Relaxed point defects in Sc12V8C19 (R-3m)

Each is one defect in a periodic cell, named by the atoms that it adds and removes. Nearby atoms may have rearranged, and its site needn't be the most stable one. Unless it was free, the lattice is the bulk crystal's, which may come from another functional.

One interstitial H atom (C19HSc12V8), relaxed in r2SCAN with the lattice free:
40
Lattice="3.2759 5.6741 0 0 -11.3481 0 0 26.4789 -11.876" pbc="T T T"
Sc 1.699 16.108 -10.554
Sc 3.267 18.823 -10.554
Sc 1.559 21.782 -10.554
Sc 3.267 24.579 -10.617
C 1.631 14.175 -9.014
C 3.267 17.013 -9.018
C 1.627 19.849 -9.014
C 3.267 22.69 -9.014
V 1.635 12.288 -8.208
V 3.267 15.116 -8.208
V 1.624 17.962 -8.208
V 3.267 20.796 -8.241
C 1.631 8.503 -7.424
C 3.267 11.337 -7.424
C 1.627 14.177 -7.424
C 3.267 17.013 -7.436
Sc 1.629 10.393 -5.941
Sc 3.267 13.23 -5.941
Sc 1.629 16.068 -5.941
Sc 3.267 18.905 -5.941
C 1.631 6.61 -4.458
C 1.627 12.284 -4.458
C 3.267 15.124 -4.458
C 3.267 9.448 -4.447
V 1.635 2.825 -3.675
V 1.624 8.499 -3.675
V 3.267 11.345 -3.675
V 3.267 5.665 -3.642
C 1.631 0.938 -2.868
C 3.267 3.771 -2.868
C 1.627 6.612 -2.868
C 3.267 9.448 -2.864
Sc 1.699 -0.995 -1.328
Sc 3.267 1.882 -1.266
Sc 1.559 4.679 -1.328
Sc 3.267 7.638 -1.328
C 1.629 -2.846 -0.003
C 3.267 -0.009 -0.003
C 1.629 2.828 -0.003
H 3.267 5.665 -0.003
